Relaxed surfaces of NaSb2Co8Al6 (P4/mmm)

Miller indices refer to the conventional cell with roughly a = 4.0 Å, c = 15.1 Å. A slab's termination, or an adsorbate's site, needn't be the most stable one. Unless it was free, the lattice is the bulk crystal's, which may come from another functional.

A (101) slab (36 Al, 48 Co, 6 Na and 12 Sb atoms), relaxed in r2SCAN:
102
Lattice="3.9703 0 0 0 31.2331 0 0 0 26.3396" pbc="T T F"
Al 0 7.054 7.501
Sb 1.985 1.442 7.618
Sb 1.985 16.929 7.611
Co 1.985 24.308 7.73
Co 1.985 8.508 7.807
Al 0 9.815 7.95
Al 0 25.608 8.063
Co 0 18.27 8.265
Co 0 2.743 8.363
Co 1.985 26.892 8.376
Al 1.985 4.127 8.51
Co 1.985 11.13 8.482
Al 1.985 19.684 8.564
Co 0 20.986 8.985
Co 0 5.273 9.099
Al 1.985 22.386 9.23
Al 1.985 6.664 9.344
Na 0 15.025 9.319
Na 0 30.703 9.262
Co 0 23.701 9.587
Co 0 8.032 9.732
Al 1.985 25.105 9.98
Al 1.985 9.36 10.061
Co 1.985 17.688 10.124
Co 1.985 2.072 10.157
Co 0 10.828 10.186
Co 0 26.591 10.305
Al 0 19.098 10.531
Sb 1.985 28.107 10.581
Al 0 3.42 10.65
Sb 1.985 12.423 10.701
Co 1.985 20.522 10.888
Co 1.985 4.834 10.968
Al 0 21.907 11.194
Al 0 6.218 11.309
Co 1.985 23.282 11.551
Co 1.985 7.595 11.657
Sb 1.985 0.113 11.762
Sb 1.985 15.771 11.78
Al 0 24.733 11.856
Al 0 9.066 11.958
Co 0 17.254 12.138
Co 0 1.569 12.197
Co 1.985 26.128 12.207
Co 1.985 10.43 12.262
Al 1.985 2.976 12.533
Al 1.985 18.662 12.455
Co 0 20.047 12.791
Co 0 4.359 12.887
Al 1.985 21.444 13.122
Na 0 29.211 13.149
Al 1.985 5.749 13.217
Na 0 13.613 13.2
Co 0 22.837 13.445
Co 0 7.145 13.554
Al 1.985 24.221 13.792
Al 1.985 8.528 13.898
Co 1.985 1.064 14.109
Co 1.985 16.765 14.1
Co 0 25.63 14.122
Co 0 9.935 14.221
Al 0 18.132 14.397
Al 0 2.456 14.467
Sb 1.985 11.418 14.582
Sb 1.985 27.087 14.551
Co 1.985 19.606 14.691
Co 1.985 3.905 14.779
Al 0 20.985 15.031
Al 0 5.278 15.143
Co 1.985 22.371 15.365
Co 1.985 6.661 15.455
Sb 1.985 14.782 15.68
Al 0 23.786 15.677
Sb 1.985 30.312 15.723
Al 0 8.084 15.818
Co 0 0.591 16.009
Co 1.985 9.494 16.232
Co 0 16.382 16.18
Co 1.985 25.136 16.163
Al 1.985 2.075 16.341
Al 1.985 17.848 16.295
Co 0 19.179 16.617
Co 0 3.476 16.741
Na 0 12.148 17.043
Al 1.985 20.549 16.997
Al 1.985 4.79 17.105
Na 0 27.748 17.055
Co 0 21.942 17.236
Co 0 6.189 17.356
Al 1.985 7.489 17.783
Al 1.985 23.089 17.821
Co 1.985 0.279 17.936
Co 1.985 16.091 17.889
Co 0 24.474 17.96
Co 0 8.901 18.09
Al 0 1.562 18.255
Al 0 17.408 18.41
Co 1.985 18.715 18.545
Co 1.985 2.861 18.595
Sb 1.985 10.241 18.748
Sb 1.985 25.778 18.7
Al 0 20.17 18.844
